Relaxed structures: VRu2Ga

In VRu2Ga, every V atom was replaced by Ti, Cr or Nb. Each began in the structure of VRu2Ga, and the atoms and the lattice relaxed within its symmetry.

VRu2Ga (Fm-3m), relaxed in TM (VASP):
{"group": "Fm-3m", "cell": {"a": 5.975}, "sites": [["Ga", "4b", 0, 0, 0.5], ["Ru", "8c", 0.25, 0.25, 0.25], ["V", "4a", 0, 0, 0]]}

VRu2Ga (Fm-3m), relaxed in SCAN (VASP):
{"group": "Fm-3m", "cell": {"a": 5.948}, "sites": [["Ga", "4b", 0, 0, 0.5], ["Ru", "8c", 0.25, 0.25, 0.25], ["V", "4a", 0, 0, 0]]}

VRu2Ga (Fm-3m), relaxed in HISS (our DFT code):
{"group": "Fm-3m", "cell": {"a": 5.925}, "sites": [["Ga", "4b", 0, 0, 0.5], ["Ru", "8c", 0.25, 0.25, 0.25], ["V", "4a", 0, 0, 0]]}

TiRu2Ga (Fm-3m), relaxed in LDA (our DFT code):
{"group": "Fm-3m", "cell": {"a": 5.983}, "sites": [["Ga", "4b", 0, 0, 0.5], ["Ru", "8c", 0.25, 0.25, 0.25], ["Ti", "4a", 0, 0, 0]]}

TiRu2Ga (Fm-3m), relaxed in TM (VASP):
{"group": "Fm-3m", "cell": {"a": 6.055}, "sites": [["Ga", "4b", 0, 0, 0.5], ["Ru", "8c", 0.25, 0.25, 0.25], ["Ti", "4a", 0, 0, 0]]}

TiRu2Ga (Fm-3m), relaxed in SCAN (VASP):
{"group": "Fm-3m", "cell": {"a": 6.047}, "sites": [["Ga", "4b", 0, 0, 0.5], ["Ru", "8c", 0.25, 0.25, 0.25], ["Ti", "4a", 0, 0, 0]]}

TiRu2Ga (Fm-3m), relaxed in HISS (our DFT code):
{"group": "Fm-3m", "cell": {"a": 6.02}, "sites": [["Ga", "4b", 0, 0, 0.5], ["Ru", "8c", 0.25, 0.25, 0.25], ["Ti", "4a", 0, 0, 0]]}

CrRu2Ga (Fm-3m), spin-polarized, relaxed in r2SCAN (our DFT code):
{"group": "Fm-3m", "cell": {"a": 5.96}, "sites": [["Cr", "4a", 0, 0, 0], ["Ga", "4b", 0, 0, 0.5], ["Ru", "8c", 0.25, 0.25, 0.25]]}

CrRu2Ga (Fm-3m), spin-polarized, relaxed in PBEsol (VASP):
{"group": "Fm-3m", "cell": {"a": 5.92}, "sites": [["Cr", "4a", 0, 0, 0], ["Ga", "4b", 0, 0, 0.5], ["Ru", "8c", 0.25, 0.25, 0.25]]}

CrRu2Ga (Fm-3m), spin-polarized, relaxed in LDA (our DFT code):
{"group": "Fm-3m", "cell": {"a": 5.872}, "sites": [["Cr", "4a", 0, 0, 0], ["Ga", "4b", 0, 0, 0.5], ["Ru", "8c", 0.25, 0.25, 0.25]]}

CrRu2Ga (Fm-3m), spin-polarized, relaxed in TM (VASP):
{"group": "Fm-3m", "cell": {"a": 5.94}, "sites": [["Cr", "4a", 0, 0, 0], ["Ga", "4b", 0, 0, 0.5], ["Ru", "8c", 0.25, 0.25, 0.25]]}

CrRu2Ga (Fm-3m), spin-polarized, relaxed in SCAN (VASP):
{"group": "Fm-3m", "cell": {"a": 5.928}, "sites": [["Cr", "4a", 0, 0, 0], ["Ga", "4b", 0, 0, 0.5], ["Ru", "8c", 0.25, 0.25, 0.25]]}

NbRu2Ga (Fm-3m), relaxed in r2SCAN (our DFT code):
{"group": "Fm-3m", "cell": {"a": 6.157}, "sites": [["Ga", "4b", 0, 0, 0.5], ["Nb", "4a", 0, 0, 0], ["Ru", "8c", 0.25, 0.25, 0.25]]}

NbRu2Ga (Fm-3m), relaxed in LDA (our DFT code):
{"group": "Fm-3m", "cell": {"a": 6.085}, "sites": [["Ga", "4b", 0, 0, 0.5], ["Nb", "4a", 0, 0, 0], ["Ru", "8c", 0.25, 0.25, 0.25]]}

NbRu2Ga (Fm-3m), relaxed in TM (VASP):
{"group": "Fm-3m", "cell": {"a": 6.152}, "sites": [["Ga", "4b", 0, 0, 0.5], ["Nb", "4a", 0, 0, 0], ["Ru", "8c", 0.25, 0.25, 0.25]]}

NbRu2Ga (Fm-3m), relaxed in SCAN (VASP):
{"group": "Fm-3m", "cell": {"a": 6.141}, "sites": [["Ga", "4b", 0, 0, 0.5], ["Nb", "4a", 0, 0, 0], ["Ru", "8c", 0.25, 0.25, 0.25]]}

NbRu2Ga (Fm-3m), relaxed in HISS (our DFT code):
{"group": "Fm-3m", "cell": {"a": 6.111}, "sites": [["Ga", "4b", 0, 0, 0.5], ["Nb", "4a", 0, 0, 0], ["Ru", "8c", 0.25, 0.25, 0.25]]}

NbRu2Ga (Fm-3m), held on the lattice of VRu2Ga, relaxed in r2SCAN (our DFT code):
{"group": "Fm-3m", "cell": {"a": 5.973}, "sites": [["Ga", "4b", 0, 0, 0.5], ["Nb", "4a", 0, 0, 0], ["Ru", "8c", 0.25, 0.25, 0.25]]}

NbRu2Ga (Fm-3m), held on the lattice of VRu2Ga, relaxed in PBEsol (VASP):
{"group": "Fm-3m", "cell": {"a": 5.95}, "sites": [["Ga", "4b", 0, 0, 0.5], ["Nb", "4a", 0, 0, 0], ["Ru", "8c", 0.25, 0.25, 0.25]]}

NbRu2Ga (Fm-3m), held on the lattice of VRu2Ga, relaxed in LDA (our DFT code):
{"group": "Fm-3m", "cell": {"a": 5.904}, "sites": [["Ga", "4b", 0, 0, 0.5], ["Nb", "4a", 0, 0, 0], ["Ru", "8c", 0.25, 0.25, 0.25]]}

NbRu2Ga (Fm-3m), held on the lattice of VRu2Ga, relaxed in TM (VASP):
{"group": "Fm-3m", "cell": {"a": 5.975}, "sites": [["Ga", "4b", 0, 0, 0.5], ["Nb", "4a", 0, 0, 0], ["Ru", "8c", 0.25, 0.25, 0.25]]}

NbRu2Ga (Fm-3m), held on the lattice of VRu2Ga, relaxed in SCAN (VASP):
{"group": "Fm-3m", "cell": {"a": 5.948}, "sites": [["Ga", "4b", 0, 0, 0.5], ["Nb", "4a", 0, 0, 0], ["Ru", "8c", 0.25, 0.25, 0.25]]}

NbRu2Ga (Fm-3m), held on the lattice of VRu2Ga, relaxed in HSE06 (our DFT code):
{"group": "Fm-3m", "cell": {"a": 5.951}, "sites": [["Ga", "4b", 0, 0, 0.5], ["Nb", "4a", 0, 0, 0], ["Ru", "8c", 0.25, 0.25, 0.25]]}

NbRu2Ga (Fm-3m), held on the lattice of VRu2Ga, relaxed in HISS (our DFT code):
{"group": "Fm-3m", "cell": {"a": 5.925}, "sites": [["Ga", "4b", 0, 0, 0.5], ["Nb", "4a", 0, 0, 0], ["Ru", "8c", 0.25, 0.25, 0.25]]}
